Relaxed crystal structures

ZnIn2Se4 (I-4), relaxed in optB86b-vdW:
{"group": "I-4", "cell": {"a": 5.723, "c": 11.575}, "sites": [["Zn", "2a", 0, 0, 0], ["In", "2b", 0, 0, 0.5], ["In", "2c", 0, 0.5, 0.25], ["Se", "8g", 0.2673, 0.2109, 0.1331]]}

LiZnPS4 (I-4), relaxed in optB86b-vdW:
{"group": "I-4", "cell": {"a": 5.715, "c": 8.996}, "sites": [["Zn", "2a", 0, 0, 0], ["Li", "2b", 0, 0, 0.5], ["P", "2c", 0, 0.5, 0.25], ["S", "8g", 0.2173, 0.2727, 0.1364]]}

TlZnGaSe4 (I-4), relaxed in optB86b-vdW:
{"group": "I-4", "cell": {"a": 5.777, "c": 11.06}, "sites": [["Zn", "2a", 0, 0, 0], ["Tl", "2b", 0, 0, 0.5], ["Ga", "2c", 0, 0.5, 0.25], ["Se", "8g", 0.245, 0.2212, 0.1429]]}

Zn2GeSe4 (I-42m), relaxed in optB86b-vdW:
{"group": "I-42m", "cell": {"a": 5.661, "c": 10.631}, "sites": [["Ge", "2a", 0, 0, 0], ["Zn", "4d", 0, 0.5, 0.25], ["Se", "8i", 0.2587, 0.2587, 0.1144]]}

ZnIn2Se4 (Amm2), relaxed in optB86b-vdW:
{"group": "Amm2", "cell": {"a": 4.063, "b": 8.212, "c": 11.482}, "sites": [["Zn", "2a", 0, 0, 0.5], ["In", "4e", 0.5, 0.2273, 0.2621], ["Se", "2b", 0.5, 0, 0.1123], ["Se", "2b", 0.5, 0, 0.6309], ["Se", "4d", 0, 0.2686, 0.4062]]}

ZnIn2Se4 (Amm2), relaxed in r2SCAN:
{"group": "Amm2", "cell": {"a": 4.065, "b": 8.225, "c": 11.557}, "sites": [["Zn", "2a", 0, 0, 0.5], ["In", "4e", 0.5, 0.2272, 0.2603], ["Se", "2b", 0.5, 0, 0.1147], ["Se", "2b", 0.5, 0, 0.6303], ["Se", "4d", 0, 0.2629, 0.4014]]}

ZnGe2P2Se2 (Pm), relaxed in optB86b-vdW:
{"group": "Pm", "cell": {"a": 6.696, "b": 3.788, "c": 6.694, "beta": 111.76}, "sites": [["Zn", "1a", 0.5, 0, 0.5], ["Ge", "1b", 0.4884, 0.5, 0.9629], ["Ge", "1b", -0.0334, 0.5, 0.4844], ["Se", "1b", 0.0935, 0.5, 0.865], ["P", "1b", 0.591, 0.5, 0.3446], ["P", "1a", 0.6449, 0, 0.8725], ["Se", "1a", 0.0943, 0, 0.3232]]}

ZnIn2Se3S (Amm2), relaxed in optB86b-vdW:
{"group": "Amm2", "cell": {"a": 4.059, "b": 8.094, "c": 11.447}, "sites": [["Zn", "2a", 0, 0, 0.5], ["In", "4e", 0.5, 0.226, 0.2635], ["S", "2b", 0.5, 0, 0.1252], ["Se", "2b", 0.5, 0, 0.6304], ["Se", "4d", 0, 0.272, 0.4069]]}

ZnIn2Se2S2 (C2), relaxed in vdW-DF-cx:
{"group": "I2", "cell": {"a": 5.591, "b": 11.247, "c": 5.576, "beta": 89.16}, "sites": [["Zn", "2a", 0, 0, 0], ["In", "2a", 0, 0.5038, 0], ["In", "2b", 0, 0.759, 0.5], ["Se", "4c", 0.2047, 0.1397, 0.2709], ["S", "4c", 0.7426, 0.8759, 0.2226]]}

Tl2ZnSe2S2 (C2), relaxed in optB86b-vdW:
{"group": "I2", "cell": {"a": 5.672, "b": 11.535, "c": 5.633, "beta": 89.03}, "sites": [["Zn", "2a", 0, 0, 0], ["Tl", "2a", 0, 0.5048, 0], ["Tl", "2b", 0, 0.7579, 0.5], ["Se", "4c", 0.1902, 0.14, 0.2738], ["S", "4c", 0.7414, 0.8765, 0.2085]]}

Tl2ZnSe2S2 (C2), relaxed in vdW-DF-cx:
{"group": "I2", "cell": {"a": 5.638, "b": 11.453, "c": 5.599, "beta": 89.11}, "sites": [["Zn", "2a", 0, 0, 0], ["Tl", "2a", 0, 0.5045, 0], ["Tl", "2b", 0, 0.7576, 0.5], ["Se", "4c", 0.1893, 0.1404, 0.2748], ["S", "4c", 0.7405, 0.876, 0.2075]]}

ZnIn2Se2S2 (C2), relaxed in optB86b-vdW:
{"group": "I2", "cell": {"a": 5.621, "b": 11.322, "c": 5.597, "beta": 89.09}, "sites": [["Zn", "2a", 0, 0, 0], ["In", "2a", 0, 0.5033, 0], ["In", "2b", 0, 0.7588, 0.5], ["Se", "4c", 0.2056, 0.1392, 0.2708], ["S", "4c", 0.7433, 0.8758, 0.2233]]}
